Relaxed structures: I-42d CdSnAs2(110) on Pm-3m BaSnO3(110)

1 cell of CdSnAs2(110) on 2 of BaSnO3(110), with [1-11] along [1-11]; the film is strained by −2.7% and −4.7% in the plane and +3.0% along its normal. The learned potential PET-MAD placed the film on the substrate, for up to three pairs of terminations. DFT then relaxed up to 6 Å on each side of the interface, with the rest of the substrate held and the rest of the film rigid, and the same atoms of each slab alone.

The interface (22 As, 14 Ba, 11 Cd, 42 O and 25 Sn atoms), relaxed in r2SCAN+rVV10:
114
Lattice="4.1233 5.8312 0 -4.1233 5.8312 0 0 0 57.6" pbc="T T F"
O -2.061 4.471 6.568
O 2.063 4.471 6.568
Ba 0.001 5.684 7.576
Ba 0.001 11.515 7.576
O 0.001 2.621 7.72
O 0.001 8.452 7.72
Sn -2.06 2.974 7.817
Sn 2.063 2.974 7.817
O -2.061 7.136 9.015
O 2.062 7.136 9.015
O -2.065 4.23 9.388
O 2.058 4.23 9.388
O -0.001 0.017 10.647
O -0.001 5.848 10.647
Ba -0.003 2.889 10.698
Sn -2.062 5.826 10.651
Sn 2.061 5.826 10.651
Ba -0.002 8.72 10.698
O -2.062 4.373 12.12
O 2.062 4.373 12.12
O -2.062 7.289 12.12
O 2.062 7.289 12.12
Ba 0 0 13.578
Sn -2.062 2.916 13.578
O 0 2.916 13.578
Sn 2.062 2.916 13.578
Ba 0 5.831 13.578
O 0 8.747 13.578
O -2.062 4.373 15.036
O 2.062 4.373 15.036
O -2.062 7.289 15.036
O 2.062 7.289 15.036
O 0 0 16.493
Ba 0 2.916 16.493
Sn -2.062 5.831 16.493
O 0 5.831 16.493
Sn 2.062 5.831 16.493
Ba 0 8.747 16.493
O -2.062 4.373 17.951
O 2.062 4.373 17.951
O -2.062 7.289 17.951
O 2.062 7.289 17.951
Ba 0 0 19.409
Sn -2.062 2.916 19.409
O 0 2.916 19.409
Sn 2.062 2.916 19.409
Ba 0 5.831 19.409
O 0 8.747 19.409
O -2.062 4.373 20.867
O 2.062 4.373 20.867
O -2.062 7.289 20.867
O 2.062 7.289 20.867
O -0.001 0.03 22.324
Ba 0.001 2.907 22.271
Sn -2.068 5.828 22.332
O -0.008 5.837 22.346
Sn 2.059 5.817 22.323
Ba -0.013 8.728 22.285
O 2.088 4.265 23.644
O -2.119 4.317 23.711
O -2.058 7.129 23.976
O 2.05 7.096 23.967
O -0.031 2.841 25.008
O 0.005 8.593 25.14
Sn 2.055 8.75 25.14
Sn 2.032 2.946 25.174
Ba -0.014 11.515 25.318
Ba 0.008 5.719 25.364
O 2.079 4.418 26.488
O -2.014 4.266 26.648
As 0.25 1.699 28.039
As 0.245 7.607 28.228
Sn -1.749 3.251 28.449
Cd 2.234 3.375 28.491
Cd 0.288 0.674 30.418
As -1.843 4.818 30.515
Sn 0.237 6.346 30.487
As 2.355 4.878 30.595
Sn 2.303 3.436 32.746
As 0.223 7.708 32.712
As 0.242 1.891 32.765
Cd -1.837 3.453 32.758
Sn 0.229 0.52 34.98
As -1.831 4.831 35.001
As 2.307 4.798 34.953
Cd 0.249 6.367 34.959
As 0.231 1.915 37.175
Sn -1.831 3.436 37.197
Cd 2.311 3.451 37.216
As 0.247 7.713 37.223
Cd 0.249 0.536 39.418
As -1.816 4.798 39.412
Sn 0.229 6.351 39.439
As 2.292 4.831 39.46
As 0.231 7.747 41.635
As 0.247 1.882 41.683
Sn 2.293 3.436 41.656
Cd -1.812 3.451 41.676
Sn 0.229 0.52 43.898
As -1.831 4.831 43.919
As 2.307 4.798 43.871
Cd 0.249 6.367 43.877
Sn -1.836 3.432 46.098
Cd 2.306 3.393 46.067
As 0.26 7.68 46.138
As 0.214 1.867 46.155
As 2.407 4.789 48.298
As -1.85 4.868 48.254
Sn 0.301 6.288 48.367
Cd 0.25 0.669 48.574
Cd -1.733 3.027 50.061
Sn -1.889 8.793 50.116
As 0.242 7.467 50.696
As 0.273 1.726 51.03

The strained slab of I-42d CdSnAs2(110) alone (22 As, 11 Cd and 11 Sn atoms), relaxed in r2SCAN+rVV10:
44
Lattice="4.1233 5.8312 0 -4.1233 5.8312 0 0 0 38.4" pbc="T T F"
As 0.192 1.71 7.569
As 0.23 7.424 7.935
Sn -1.77 2.924 8.526
Cd -1.917 8.813 8.561
Cd 0.173 0.674 10.044
As -1.976 4.779 10.31
Sn 0.158 6.242 10.26
As 2.305 4.818 10.379
As 0.224 1.832 12.483
Sn 2.285 3.379 12.537
As 0.202 7.652 12.461
Cd -1.857 3.39 12.565
Sn 0.189 0.492 14.742
As 2.268 4.77 14.715
Cd 0.21 6.34 14.722
As -1.871 4.803 14.764
As 0.192 1.888 16.938
Sn -1.87 3.408 16.96
Cd 2.272 3.423 16.979
As 0.207 7.685 16.986
Cd 0.209 0.508 19.181
As -1.856 4.77 19.174
As 2.253 4.803 19.223
Sn 0.189 6.323 19.201
As 0.207 1.854 21.445
Cd -1.852 3.423 21.438
Sn 2.253 3.408 21.419
As 0.192 7.719 21.397
As 2.268 4.77 23.634
Cd 0.21 6.34 23.64
Sn 0.189 0.492 23.661
As -1.871 4.803 23.682
Cd 2.267 3.365 25.83
As 0.175 1.839 25.918
Sn -1.875 3.405 25.861
As 0.22 7.652 25.901
As -1.89 4.84 28.017
As 2.368 4.762 28.061
Sn 0.261 6.26 28.13
Cd 0.21 0.641 28.337
Cd -1.772 3 29.824
Sn -1.928 8.765 29.878
As 0.203 7.439 30.459
As 0.233 1.698 30.793
